Relaxed structures from a DFT study of an adlayer of SiH3 on Si-terminated IrSi(011) (axes b < a < c)

They can include metastable forms and reference structures, such as a clean host or a free molecule. Learned potentials proposed many of the starting structures, and made any amorphous part.

A slab (H39Ir48Si61), relaxed in rev-vdW-DF2 with the first 48 atoms held:
148
Lattice="13.176 0 0 -5.5698 11.9409 0 0 0 25" pbc="T T F"
Si 6.923 2.416 6
Si -0.296 2.818 6
Si 2.237 5.401 6
Si 8.194 5.803 6
Si -2.449 8.386 6
Si 3.507 8.788 6
Si 6.04 11.371 6
Si -1.179 11.774 6
Ir 0.398 0.6 6.788
Ir 4.62 2.107 6.788
Ir 8.888 3.585 6.788
Ir -0.066 5.092 6.788
Ir 4.201 6.571 6.788
Ir 8.423 8.078 6.788
Ir -0.485 9.556 6.788
Ir 3.737 11.063 6.788
Ir 6.696 0.194 7.05
Ir 10.963 1.672 7.05
Ir 2.009 3.179 7.05
Ir 6.277 4.657 7.05
Ir -2.677 6.164 7.05
Ir 1.59 7.643 7.05
Ir 5.812 9.15 7.05
Ir -3.096 10.628 7.05
Si 2.703 0.961 7.837
Si 8.66 1.364 7.837
Si 11.193 3.947 7.837
Si 3.973 4.349 7.837
Si 6.506 6.932 7.837
Si -0.713 7.334 7.837
Si 1.82 9.917 7.837
Si 7.777 10.319 7.837
Si 12.434 0.724 8.916
Si 5.215 1.126 8.916
Si 7.747 3.709 8.916
Si 0.528 4.111 8.916
Si 3.061 6.694 8.916
Si 9.018 7.096 8.916
Si -1.625 9.68 8.916
Si 4.331 10.082 8.916
Ir 10.131 0.415 9.704
Ir 1.222 1.894 9.704
Ir 5.444 3.401 9.704
Ir 9.712 4.879 9.704
Ir 0.758 6.386 9.704
Ir 5.025 7.864 9.704
Ir -3.929 9.371 9.704
Ir 0.339 10.849 9.704
Ir 2.819 4.453 9.925
Ir -1.869 7.453 9.932
Ir 2.421 8.94 9.892
Ir -2.259 11.914 9.884
Ir 7.528 1.477 10.017
Ir -1.375 2.985 9.992
Ir 7.114 5.966 10.004
Ir 6.641 10.479 10.025
Si 4.797 5.644 10.639
Si 3.523 2.224 10.686
Si 9.512 2.66 10.678
Si -1.156 5.272 10.701
Si 7.314 8.262 10.726
Si 0.141 8.611 10.688
Si -4.511 11.6 10.718
Si 2.619 11.184 10.781
Si 0.024 1.969 11.815
Si 6.032 2.325 11.793
Si 8.56 4.958 11.834
Si 1.286 5.41 11.832
Si 3.854 8.029 11.828
Si -3.393 8.398 11.84
Si 5.053 11.357 11.849
Si -0.791 10.969 11.861
Ir 1.525 7.716 12.465
Ir -3.148 10.734 12.515
Ir 10.883 1.693 12.64
Ir 1.973 3.138 12.595
Ir 6.242 4.702 12.601
Ir 3.568 5.742 12.61
Ir -2.677 6.133 12.594
Ir -1.142 8.71 12.64
Ir 5.802 9.142 12.697
Ir 6.657 0.157 12.822
Ir 8.242 2.667 12.777
Ir 7.34 11.648 12.802
Ir 4.077 1.303 12.896
Ir -0.603 4.231 12.851
Ir 7.865 7.218 12.882
Ir 3.183 10.215 12.956
Si 4.244 3.597 13.285
Si 5.445 6.933 13.623
Si 1.796 0.856 13.701
Si 10.265 3.897 13.697
Si -0.366 6.636 13.653
Si 8.206 9.551 13.712
Si 0.857 9.738 13.69
Si 8.935 0.59 13.853
H 6.437 5.11 14.166
H 7.054 11.371 14.428
H -0.646 3.889 14.496
H 7.711 6.813 14.508
H 3.074 9.513 14.53
Si 12.003 1.135 14.589
H 3.927 1.206 14.586
Si 7.116 3.464 14.631
Si 1.165 4.02 14.583
Si 9.586 6.9 14.586
Si 5.301 0.165 14.73
Si 4.796 9.675 14.728
H -0.055 1.995 15.016
H 1.628 5.397 14.957
H -3.089 8.226 15.069
H -1.087 10.905 15.083
H 5.961 2.791 15.305
H 5.165 10.935 15.412
H 7.666 4.411 15.659
H 4.714 4.862 15.841
H 9.356 6.092 15.807
Si 4.751 6.371 15.833
H 11.49 0.614 15.876
H 1.093 3.308 15.888
H 4.695 8.732 15.886
H 5.676 0.856 15.991
Si -0.518 6.375 16.047
Si 2.079 0.856 16.078
Si 10.222 3.573 16.071
H 3.355 6.824 16.098
Si 8.156 9.445 16.097
Si 0.687 9.498 16.051
Si 8.795 0.308 16.245
H -0.712 4.901 16.243
H 9.094 2.614 16.272
H -0.631 8.838 16.301
H 2.905 2.053 16.441
H 2.931 10.788 16.396
H -2.666 11.608 16.447
H 11.471 2.846 16.47
H 7.66 8.083 16.472
H 1.811 8.657 16.569
H 7.16 10.436 16.631
H -1.737 6.995 16.651
H 7.62 1.05 16.802
H -3.73 9.671 16.805
H 0.848 0.847 16.93
H 0.676 6.718 16.865
H 0.643 10.745 16.868
H 5.635 6.802 16.964
H 10.015 4.648 17.081
H 9.944 0.572 17.157

A slab (H42Ir48Si62), relaxed in rev-vdW-DF2 with the first 48 atoms held:
152
Lattice="13.176 0 0 -5.5698 11.9409 0 0 0 25" pbc="T T F"
Si 6.923 2.416 6
Si -0.296 2.818 6
Si 2.237 5.401 6
Si 8.194 5.803 6
Si -2.449 8.386 6
Si 3.507 8.788 6
Si 6.04 11.371 6
Si -1.179 11.774 6
Ir 0.398 0.6 6.788
Ir 4.62 2.107 6.788
Ir 8.888 3.585 6.788
Ir -0.066 5.092 6.788
Ir 4.201 6.571 6.788
Ir 8.423 8.078 6.788
Ir -0.485 9.556 6.788
Ir 3.737 11.063 6.788
Ir 6.696 0.194 7.05
Ir 10.963 1.672 7.05
Ir 2.009 3.179 7.05
Ir 6.277 4.657 7.05
Ir -2.677 6.164 7.05
Ir 1.59 7.643 7.05
Ir 5.812 9.15 7.05
Ir -3.096 10.628 7.05
Si 2.703 0.961 7.837
Si 8.66 1.364 7.837
Si 11.193 3.947 7.837
Si 3.973 4.349 7.837
Si 6.506 6.932 7.837
Si -0.713 7.334 7.837
Si 1.82 9.917 7.837
Si 7.777 10.319 7.837
Si 12.434 0.724 8.916
Si 5.215 1.126 8.916
Si 7.747 3.709 8.916
Si 0.528 4.111 8.916
Si 3.061 6.694 8.916
Si 9.018 7.096 8.916
Si -1.625 9.68 8.916
Si 4.331 10.082 8.916
Ir 10.131 0.415 9.704
Ir 1.222 1.894 9.704
Ir 5.444 3.401 9.704
Ir 9.712 4.879 9.704
Ir 0.758 6.386 9.704
Ir 5.025 7.864 9.704
Ir -3.929 9.371 9.704
Ir 0.339 10.849 9.704
Ir 2.823 4.455 9.921
Ir -1.871 7.456 9.916
Ir 2.427 8.945 9.906
Ir -2.258 11.92 9.895
Ir 7.52 1.491 10.003
Ir -1.366 2.986 10.001
Ir 7.103 5.955 10.024
Ir 6.636 10.469 10.021
Si 9.522 2.652 10.648
Si 3.541 2.239 10.694
Si -1.152 5.281 10.663
Si 4.79 5.626 10.692
Si 7.301 8.258 10.732
Si 0.148 8.6 10.689
Si 2.613 11.211 10.731
Si -4.516 11.592 10.716
Si 0.016 1.924 11.817
Si 5.968 2.363 11.83
Si 8.51 4.933 11.826
Si 1.313 5.396 11.81
Si 3.85 7.991 11.842
Si -3.411 8.378 11.827
Si -0.842 10.944 11.835
Si 5.052 11.328 11.839
Ir 1.993 3.119 12.517
Ir -2.68 6.087 12.51
Ir 1.516 7.69 12.484
Ir -3.176 10.702 12.509
Ir 10.875 1.654 12.631
Ir -1.158 8.681 12.624
Ir 6.628 0.134 12.725
Ir 8.237 2.635 12.703
Ir 6.217 4.662 12.705
Ir 3.582 5.729 12.675
Ir 5.775 9.102 12.712
Ir -0.614 4.163 12.777
Ir 7.329 11.615 12.813
Ir 4.062 1.29 12.881
Ir 7.869 7.184 12.873
Ir 3.147 10.21 12.888
Si 10.267 3.859 13.642
Si -0.388 6.587 13.619
Si 1.795 0.848 13.681
Si 4.174 3.579 13.676
Si 5.478 6.887 13.708
Si 8.199 9.516 13.742
Si 0.826 9.726 13.668
Si 8.896 0.561 13.803
H 6.285 4.969 14.298
H -0.711 3.834 14.402
H 6.995 11.214 14.403
H 3.859 1.134 14.546
Si 1.152 4.041 14.472
H 7.793 6.704 14.482
Si 9.652 6.877 14.522
H 2.786 9.784 14.463
Si 11.945 1.028 14.594
Si 7.28 3.445 14.624
Si 5.274 0.106 14.652
Si 4.569 9.435 14.687
H 1.607 5.427 14.829
H -2.955 8.198 14.948
H -1.151 10.872 15.019
H -0.158 1.902 15.135
H 6.343 2.59 15.399
H 3.886 8.344 15.453
H 7.879 4.422 15.584
H 9.516 6.056 15.745
H 5.059 10.421 15.687
H 11.344 0.409 15.796
H 1.015 3.344 15.768
H 5.71 0.755 15.912
Si 10.219 3.513 16.013
Si -0.54 6.306 16.017
Si 0.612 9.462 16.034
Si 1.793 0.698 16.066
H 9.123 2.497 16.142
Si 4.132 3.673 16.075
Si 5.583 6.913 16.105
Si 8.419 9.321 16.132
Si 8.692 0.279 16.202
H -0.766 4.833 16.195
H -0.689 8.74 16.169
H 2.72 10.78 16.316
H 11.463 2.796 16.445
H 8.342 7.871 16.492
H 5.957 8.313 16.469
H -4.984 11.857 16.46
H -2.547 11.922 16.526
H 2.941 4.397 16.615
H 5.341 4.368 16.594
H 6.688 6.054 16.645
H 1.732 8.623 16.564
H -3.429 9.802 16.612
H 4.152 2.3 16.655
H -1.717 6.938 16.684
H 7.565 1.074 16.776
H 0.695 6.612 16.789
H 4.302 6.601 16.805
H 1.721 1.952 16.865
H 7.329 9.997 16.901
H 0.475 10.655 16.918
H 9.926 4.545 17.048
H 9.845 0.436 17.135

A slab (H42Ir48Si62), relaxed in rev-vdW-DF2 with the first 48 atoms held:
152
Lattice="13.176 0 0 -5.5698 11.9409 0 0 0 25" pbc="T T F"
Si 6.923 2.416 6
Si -0.296 2.818 6
Si 2.237 5.401 6
Si 8.194 5.803 6
Si -2.449 8.386 6
Si 3.507 8.788 6
Si 6.04 11.371 6
Si -1.179 11.774 6
Ir 0.398 0.6 6.788
Ir 4.62 2.107 6.788
Ir 8.888 3.585 6.788
Ir -0.066 5.092 6.788
Ir 4.201 6.571 6.788
Ir 8.423 8.078 6.788
Ir -0.485 9.556 6.788
Ir 3.737 11.063 6.788
Ir 6.696 0.194 7.05
Ir 10.963 1.672 7.05
Ir 2.009 3.179 7.05
Ir 6.277 4.657 7.05
Ir -2.677 6.164 7.05
Ir 1.59 7.643 7.05
Ir 5.812 9.15 7.05
Ir -3.096 10.628 7.05
Si 2.703 0.961 7.837
Si 8.66 1.364 7.837
Si 11.193 3.947 7.837
Si 3.973 4.349 7.837
Si 6.506 6.932 7.837
Si -0.713 7.334 7.837
Si 1.82 9.917 7.837
Si 7.777 10.319 7.837
Si 12.434 0.724 8.916
Si 5.215 1.126 8.916
Si 7.747 3.709 8.916
Si 0.528 4.111 8.916
Si 3.061 6.694 8.916
Si 9.018 7.096 8.916
Si -1.625 9.68 8.916
Si 4.331 10.082 8.916
Ir 10.131 0.415 9.704
Ir 1.222 1.894 9.704
Ir 5.444 3.401 9.704
Ir 9.712 4.879 9.704
Ir 0.758 6.386 9.704
Ir 5.025 7.864 9.704
Ir -3.929 9.371 9.704
Ir 0.339 10.849 9.704
Ir -1.36 2.981 9.914
Ir 6.615 10.402 9.93
Ir -2.274 11.913 9.942
Ir 7.525 1.518 10.018
Ir 2.829 4.467 10.003
Ir 7.1 5.947 9.965
Ir -1.848 7.47 10.019
Ir 2.433 8.95 10.005
Si 9.543 2.668 10.662
Si -1.156 5.245 10.706
Si 4.802 5.658 10.692
Si 7.319 8.224 10.731
Si 0.141 8.63 10.696
Si 2.632 11.232 10.674
Si -4.579 11.603 10.669
Si 3.498 2.242 10.75
Si 0.08 1.984 11.84
Si 5.933 2.383 11.816
Si 8.532 4.977 11.809
Si 1.305 5.363 11.816
Si 3.906 7.945 11.839
Si -3.387 8.325 11.823
Si -0.812 10.947 11.808
Si 5.199 11.315 11.775
Ir 10.884 1.723 12.434
Ir 6.202 4.671 12.621
Ir 1.549 7.626 12.63
Ir -3.122 10.615 12.57
Ir 6.676 0.137 12.691
Ir 8.194 2.665 12.709
Ir 1.983 3.137 12.713
Ir -2.713 6.078 12.7
Ir 5.829 9.158 12.743
Ir 7.428 11.692 12.676
Ir -0.62 4.237 12.843
Ir 3.596 5.68 12.838
Ir -1.094 8.624 12.804
Ir 3.189 10.145 12.819
Ir 4.074 1.268 12.91
Ir 7.875 7.233 12.879
Si 9.082 0.525 13.329
Si 1.75 0.831 13.703
Si 10.288 3.766 13.678
Si -0.37 6.485 13.742
Si 5.595 6.895 13.75
Si 8.086 9.58 13.723
Si 0.917 9.827 13.708
Si 4.294 3.54 13.811
H 8.04 2.456 14.376
H 3.127 5.193 14.372
H 3.071 9.739 14.44
H -0.924 3.937 14.479
Si 7.323 4.082 14.547
H 7.794 6.825 14.546
H -1.371 8.437 14.464
H 4.043 0.842 14.588
Si 2.539 6.946 14.617
Si -2.089 10.054 14.557
Si 5.755 0.792 14.709
Si 0.687 3.27 14.655
Si 9.512 6.774 14.702
Si 4.888 10.093 14.653
H 8.52 4.865 14.899
H -0.954 10.9 14.961
H 5.139 11.525 15.037
H -0.057 2.083 15.176
H 6.078 2.153 15.201
H -3.348 8.145 15.169
H 3.538 7.837 15.268
H 1.914 6.202 15.734
H 1.06 4.122 15.817
H 9.365 1.781 15.915
H 6.864 3.67 15.892
H 4.58 9.399 15.931
H -2.63 9.676 15.882
H 5.85 0.038 15.998
Si 10.187 3.046 15.972
H 9.453 6.046 16.002
Si 1.568 0.669 16.083
Si -0.684 6.34 16.131
Si 5.485 6.612 16.12
Si 7.85 9.397 16.101
Si 1.086 9.691 16.087
Si 4.154 3.305 16.219
H -1.577 5.151 16.294
H 4.296 5.725 16.318
H 7.588 7.941 16.324
H 0.224 0.076 16.363
H 3.949 1.834 16.424
H 1.488 8.274 16.394
H 11.519 2.657 16.528
H 6.614 10.119 16.539
H 6.684 5.86 16.62
H -1.46 7.541 16.588
H 2.204 10.549 16.596
H -2.93 11.741 16.673
H 1.613 1.95 16.845
H 2.961 4.001 16.788
H -0.138 9.916 16.914
H 9.524 3.949 16.967
H 5.263 7.769 17.031
H 5.315 3.658 17.083
H 0.43 6.155 17.102
H -4.255 9.761 17.07

A slab (H42Ir48Si62), relaxed in rev-vdW-DF2 with the first 48 atoms held:
152
Lattice="13.176 0 0 -5.5698 11.9409 0 0 0 25" pbc="T T F"
Si 6.923 2.416 6
Si -0.296 2.818 6
Si 2.237 5.401 6
Si 8.194 5.803 6
Si -2.449 8.386 6
Si 3.507 8.788 6
Si 6.04 11.371 6
Si -1.179 11.774 6
Ir 0.398 0.6 6.788
Ir 4.62 2.107 6.788
Ir 8.888 3.585 6.788
Ir -0.066 5.092 6.788
Ir 4.201 6.571 6.788
Ir 8.423 8.078 6.788
Ir -0.485 9.556 6.788
Ir 3.737 11.063 6.788
Ir 6.696 0.194 7.05
Ir 10.963 1.672 7.05
Ir 2.009 3.179 7.05
Ir 6.277 4.657 7.05
Ir -2.677 6.164 7.05
Ir 1.59 7.643 7.05
Ir 5.812 9.15 7.05
Ir -3.096 10.628 7.05
Si 2.703 0.961 7.837
Si 8.66 1.364 7.837
Si 11.193 3.947 7.837
Si 3.973 4.349 7.837
Si 6.506 6.932 7.837
Si -0.713 7.334 7.837
Si 1.82 9.917 7.837
Si 7.777 10.319 7.837
Si 12.434 0.724 8.916
Si 5.215 1.126 8.916
Si 7.747 3.709 8.916
Si 0.528 4.111 8.916
Si 3.061 6.694 8.916
Si 9.018 7.096 8.916
Si -1.625 9.68 8.916
Si 4.331 10.082 8.916
Ir 10.131 0.415 9.704
Ir 1.222 1.894 9.704
Ir 5.444 3.401 9.704
Ir 9.712 4.879 9.704
Ir 0.758 6.386 9.704
Ir 5.025 7.864 9.704
Ir -3.929 9.371 9.704
Ir 0.339 10.849 9.704
Ir 2.822 4.454 9.923
Ir -1.868 7.449 9.92
Ir 2.438 8.965 9.95
Ir -2.253 11.921 9.889
Ir 7.518 1.516 9.993
Ir -1.367 2.981 9.995
Ir 7.103 5.951 10.024
Ir 6.635 10.464 10.062
Si 9.526 2.661 10.646
Si 3.543 2.239 10.691
Si -1.155 5.272 10.675
Si 4.799 5.61 10.694
Si 7.309 8.243 10.745
Si 0.146 8.591 10.697
Si 2.591 11.261 10.658
Si -4.502 11.592 10.701
Si 0.014 1.92 11.82
Si 5.968 2.373 11.833
Si 8.515 4.936 11.831
Si 1.312 5.365 11.815
Si 3.854 7.932 11.843
Si -3.39 8.359 11.821
Si -0.839 10.913 11.834
Si 5.047 11.3 11.843
Ir 1.997 3.101 12.53
Ir -2.675 6.078 12.537
Ir 1.507 7.637 12.49
Ir -3.165 10.694 12.484
Ir 10.866 1.622 12.621
Ir -1.142 8.669 12.637
Ir 6.644 0.123 12.658
Ir 8.242 2.629 12.696
Ir 6.233 4.661 12.73
Ir 3.587 5.688 12.676
Ir 3.106 10.092 12.699
Ir -0.618 4.145 12.787
Ir 5.798 9.101 12.81
Ir 7.328 11.59 12.78
Ir 4.074 1.272 12.87
Ir 7.886 7.19 12.887
Si 10.264 3.833 13.647
Si -0.38 6.565 13.637
Si 8.867 0.489 13.726
Si 1.809 0.834 13.659
Si 4.184 3.552 13.692
Si 5.458 6.847 13.714
Si 8.288 9.51 13.732
Si 0.89 9.689 13.672
H 6.33 4.969 14.325
H -0.706 3.792 14.412
H 6.103 9.33 14.373
H 7.163 11.302 14.417
H 3.869 1.086 14.529
Si 1.143 4.002 14.491
H 7.796 6.717 14.501
Si 5.297 0.056 14.605
Si 11.922 0.996 14.584
Si 7.274 3.41 14.627
Si 9.648 6.846 14.554
Si 4.182 9.535 14.65
H 1.601 5.38 14.868
H -2.976 8.166 15.009
H -1.136 10.828 14.964
H -0.175 1.852 15.136
H 3.637 8.334 15.346
H 6.321 2.536 15.363
H 7.867 4.346 15.634
H 4.819 10.412 15.67
H 11.316 0.344 15.769
H 1.005 3.281 15.774
H 9.502 6.014 15.771
H 5.744 0.693 15.866
Si 1.804 0.64 16.041
Si 10.231 3.457 16.015
Si -0.527 6.283 16.033
Si 0.617 9.446 16.037
Si 8.633 0.217 16.111
H 9.177 2.393 16.128
Si 4.147 3.593 16.093
Si 5.434 6.915 16.111
H -0.675 8.691 16.09
Si 8.352 9.299 16.134
H 2.556 10.738 16.143
H -0.75 4.808 16.214
H 11.496 2.778 16.447
H 8.196 7.843 16.448
H -4.98 11.806 16.428
H 5.698 8.32 16.543
H -2.544 11.833 16.474
H 4.189 2.204 16.632
H 2.938 4.274 16.648
H 5.34 4.294 16.64
H 1.712 8.613 16.621
H 7.549 1.048 16.717
H 6.539 6.087 16.692
H 4.127 6.504 16.702
H -1.71 6.91 16.698
H -3.533 9.728 16.741
H 0.704 6.592 16.809
H 7.209 9.986 16.812
H 1.752 1.877 16.868
H 0.399 10.613 16.941
H 9.775 0.236 17.068
H 9.9 4.466 17.061

A slab (H42Ir48Si62), relaxed in rev-vdW-DF2 with the first 48 atoms held:
152
Lattice="13.176 0 0 -5.5698 11.9409 0 0 0 25" pbc="T T F"
Si 6.923 2.416 6
Si -0.296 2.818 6
Si 2.237 5.401 6
Si 8.194 5.803 6
Si -2.449 8.386 6
Si 3.507 8.788 6
Si 6.04 11.371 6
Si -1.179 11.774 6
Ir 0.398 0.6 6.788
Ir 4.62 2.107 6.788
Ir 8.888 3.585 6.788
Ir -0.066 5.092 6.788
Ir 4.201 6.571 6.788
Ir 8.423 8.078 6.788
Ir -0.485 9.556 6.788
Ir 3.737 11.063 6.788
Ir 6.696 0.194 7.05
Ir 10.963 1.672 7.05
Ir 2.009 3.179 7.05
Ir 6.277 4.657 7.05
Ir -2.677 6.164 7.05
Ir 1.59 7.643 7.05
Ir 5.812 9.15 7.05
Ir -3.096 10.628 7.05
Si 2.703 0.961 7.837
Si 8.66 1.364 7.837
Si 11.193 3.947 7.837
Si 3.973 4.349 7.837
Si 6.506 6.932 7.837
Si -0.713 7.334 7.837
Si 1.82 9.917 7.837
Si 7.777 10.319 7.837
Si 12.434 0.724 8.916
Si 5.215 1.126 8.916
Si 7.747 3.709 8.916
Si 0.528 4.111 8.916
Si 3.061 6.694 8.916
Si 9.018 7.096 8.916
Si -1.625 9.68 8.916
Si 4.331 10.082 8.916
Ir 10.131 0.415 9.704
Ir 1.222 1.894 9.704
Ir 5.444 3.401 9.704
Ir 9.712 4.879 9.704
Ir 0.758 6.386 9.704
Ir 5.025 7.864 9.704
Ir -3.929 9.371 9.704
Ir 0.339 10.849 9.704
Ir -1.362 2.98 9.911
Ir 6.617 10.404 9.929
Ir 7.529 1.52 10.021
Ir 2.827 4.472 9.983
Ir 7.098 5.95 9.977
Ir -1.85 7.469 10.003
Ir 2.431 8.947 10.006
Ir -2.265 11.923 9.977
Si 3.5 2.264 10.725
Si 9.541 2.667 10.672
Si -1.155 5.247 10.691
Si 4.792 5.657 10.708
Si 7.322 8.23 10.724
Si 0.133 8.628 10.708
Si 2.636 11.23 10.662
Si -4.572 11.594 10.678
Si 0.064 1.967 11.828
Si 5.942 2.379 11.816
Si 8.524 4.965 11.809
Si 1.315 5.378 11.816
Si 3.914 7.943 11.839
Si -3.377 8.342 11.828
Si -0.804 10.925 11.814
Si 5.209 11.315 11.771
Ir 10.889 1.721 12.437
Ir 1.986 3.129 12.649
Ir 6.192 4.645 12.632
Ir 1.561 7.636 12.64
Ir -3.115 10.598 12.625
Ir 6.686 0.138 12.673
Ir -2.703 6.09 12.661
Ir 5.843 9.155 12.738
Ir 7.436 11.683 12.684
Ir 8.219 2.668 12.75
Ir -0.617 4.236 12.826
Ir -1.057 8.657 12.845
Ir 3.197 10.135 12.798
Ir 4.052 1.219 12.866
Ir 3.604 5.691 12.858
Ir 7.872 7.203 12.859
Si 9.087 0.508 13.313
Si 1.746 0.833 13.702
Si 10.296 3.794 13.661
Si -0.372 6.487 13.716
Si 8.094 9.558 13.727
Si 4.256 3.527 13.787
Si 5.604 6.892 13.757
Si 0.946 9.845 13.754
H 8.107 2.459 14.433
H 3.079 5.275 14.42
H 3.101 9.68 14.406
H 3.978 0.825 14.526
H -0.848 4.043 14.482
H 7.795 6.821 14.522
H -1.393 8.419 14.495
Si 0.694 3.233 14.617
Si 7.3 4.066 14.568
Si 2.535 6.965 14.634
Si -2.071 10.042 14.616
Si 4.897 10.096 14.64
Si 5.731 0.846 14.651
Si 9.526 6.741 14.682
H 8.476 4.876 14.894
H 5.128 11.534 15.02
H 6.024 2.23 15.096
H -0.945 10.881 15.063
H -0.114 2.089 15.154
H -3.348 8.097 15.196
H 3.578 7.824 15.253
H 1.158 4.048 15.764
H 1.849 6.361 15.814
H 6.825 3.685 15.916
H 4.578 9.407 15.917
H -2.642 9.633 15.919
H 5.717 0.168 15.975
Si 10.359 3.259 15.992
H 9.421 5.974 15.956
Si 1.536 0.664 16.082
H 10.49 1.767 16.059
Si -0.481 6.622 16.101
Si 5.489 6.61 16.131
Si 7.84 9.366 16.101
Si 1.393 10.025 16.12
Si 4.103 3.286 16.191
H 2.326 11.202 16.229
H 0.197 0.034 16.29
H 4.305 5.712 16.319
H 7.582 7.909 16.321
H 3.862 1.816 16.365
H -1.919 6.658 16.511
H 0.047 7.963 16.474
H 6.597 10.084 16.526
H 2.187 8.853 16.608
H -1.621 3.848 16.677
H 6.683 5.867 16.652
H -2.964 11.729 16.665
H 9.153 3.638 16.796
H 2.94 4 16.797
H 1.531 1.914 16.893
H 0.162 5.588 16.96
H 5.247 7.769 17.035
H 5.282 3.583 17.052
H -4.282 9.737 17.085
H 0.257 10.205 17.075

A slab (H48Ir48Si64), relaxed in rev-vdW-DF2 with the first 48 atoms held:
160
Lattice="13.176 0 0 -5.5698 11.9409 0 0 0 25" pbc="T T F"
Si 6.923 2.416 6
Si -0.296 2.818 6
Si 2.237 5.401 6
Si 8.194 5.803 6
Si -2.449 8.386 6
Si 3.507 8.788 6
Si 6.04 11.371 6
Si -1.179 11.774 6
Ir 0.398 0.6 6.788
Ir 4.62 2.107 6.788
Ir 8.888 3.585 6.788
Ir -0.066 5.092 6.788
Ir 4.201 6.571 6.788
Ir 8.423 8.078 6.788
Ir -0.485 9.556 6.788
Ir 3.737 11.063 6.788
Ir 6.696 0.194 7.05
Ir 10.963 1.672 7.05
Ir 2.009 3.179 7.05
Ir 6.277 4.657 7.05
Ir -2.677 6.164 7.05
Ir 1.59 7.643 7.05
Ir 5.812 9.15 7.05
Ir -3.096 10.628 7.05
Si 2.703 0.961 7.837
Si 8.66 1.364 7.837
Si 11.193 3.947 7.837
Si 3.973 4.349 7.837
Si 6.506 6.932 7.837
Si -0.713 7.334 7.837
Si 1.82 9.917 7.837
Si 7.777 10.319 7.837
Si 12.434 0.724 8.916
Si 5.215 1.126 8.916
Si 7.747 3.709 8.916
Si 0.528 4.111 8.916
Si 3.061 6.694 8.916
Si 9.018 7.096 8.916
Si -1.625 9.68 8.916
Si 4.331 10.082 8.916
Ir 10.131 0.415 9.704
Ir 1.222 1.894 9.704
Ir 5.444 3.401 9.704
Ir 9.712 4.879 9.704
Ir 0.758 6.386 9.704
Ir 5.025 7.864 9.704
Ir -3.929 9.371 9.704
Ir 0.339 10.849 9.704
Ir 7.521 1.496 9.985
Ir -1.382 2.97 9.986
Ir 2.834 4.481 9.985
Ir 7.108 5.955 9.985
Ir -1.852 7.466 9.985
Ir 2.421 8.941 9.985
Ir 6.637 10.452 9.985
Ir -2.265 11.926 9.986
Si 3.521 2.27 10.704
Si 9.499 2.658 10.704
Si -1.165 5.255 10.703
Si 4.813 5.643 10.704
Si 7.324 8.24 10.704
Si 0.126 8.628 10.704
Si 2.638 11.225 10.704
Si -4.56 11.613 10.704
Si 0.066 1.972 11.8
Si 6.004 2.387 11.8
Si 8.556 4.958 11.8
Si 1.318 5.372 11.8
Si 3.87 7.943 11.8
Si -3.369 8.358 11.8
Si -0.817 10.928 11.8
Si 5.121 11.343 11.8
Ir 6.701 0.16 12.613
Ir 10.931 1.662 12.615
Ir 2.014 3.146 12.613
Ir 6.244 4.647 12.615
Ir -2.672 6.131 12.613
Ir 1.558 7.632 12.615
Ir 5.817 9.116 12.614
Ir -3.129 10.617 12.615
Ir 4.081 1.244 12.848
Ir 8.335 2.732 12.849
Ir -0.606 4.23 12.847
Ir 3.649 5.718 12.849
Ir 7.884 7.215 12.848
Ir -1.037 8.703 12.848
Ir 3.198 10.2 12.848
Ir 7.452 11.689 12.849
Si 8.902 0.554 13.753
Si 1.868 0.839 13.754
Si 4.215 3.539 13.753
Si 10.357 3.824 13.753
Si -0.471 6.525 13.752
Si 5.67 6.81 13.753
Si 8.019 9.51 13.753
Si 0.984 9.795 13.753
H 3.955 1.066 14.521
H 8.226 2.541 14.523
H -0.731 4.054 14.521
H 3.539 5.526 14.523
H 7.757 7.037 14.521
H -1.146 8.513 14.522
H 3.07 10.022 14.521
H 7.343 11.497 14.523
Si 5.466 0.205 14.594
Si 11.494 0.562 14.595
Si 0.78 3.19 14.593
Si 6.807 3.547 14.595
Si 9.269 6.175 14.593
Si 2.121 6.532 14.594
Si 4.582 9.161 14.594
Si -2.566 9.517 14.595
H 0.033 1.963 14.984
H 6.01 2.352 14.984
H 8.522 4.949 14.981
H 1.322 5.338 14.983
H 3.836 7.934 14.983
H -3.362 8.322 14.985
H -0.849 10.918 14.984
H 5.127 11.308 14.985
H 5.904 0.723 15.906
H 11.778 1.178 15.907
H 1.218 3.709 15.905
H 7.094 4.162 15.908
H 9.706 6.693 15.906
H 2.405 7.148 15.907
H 5.016 9.68 15.907
H -2.279 10.133 15.907
Si 8.77 0.399 16.174
Si 1.784 0.654 16.175
Si 4.085 3.384 16.174
Si 10.273 3.639 16.175
Si -0.603 6.37 16.173
Si 5.584 6.625 16.175
Si 7.886 9.355 16.174
Si 0.9 9.61 16.174
H 9.079 2.757 16.35
H 4.387 5.747 16.35
H -0.296 8.731 16.35
H 2.907 10.884 16.347
H 3.797 1.927 16.351
H -0.893 4.914 16.35
H 7.597 7.899 16.353
H -4.984 11.718 16.352
H 7.654 1.165 16.806
H 11.439 2.953 16.806
H 2.969 4.148 16.806
H 6.749 5.936 16.808
H -1.719 7.135 16.804
H 2.065 8.921 16.806
H 6.77 10.121 16.805
H -2.621 11.906 16.807
H 9.99 0.623 16.999
H 1.476 1.857 16.999
H 5.305 3.613 16.998
H 9.961 4.84 16.999
H 0.617 6.598 16.998
H 5.275 7.827 17
H -4.07 9.584 16.998
H 0.591 10.811 16.999
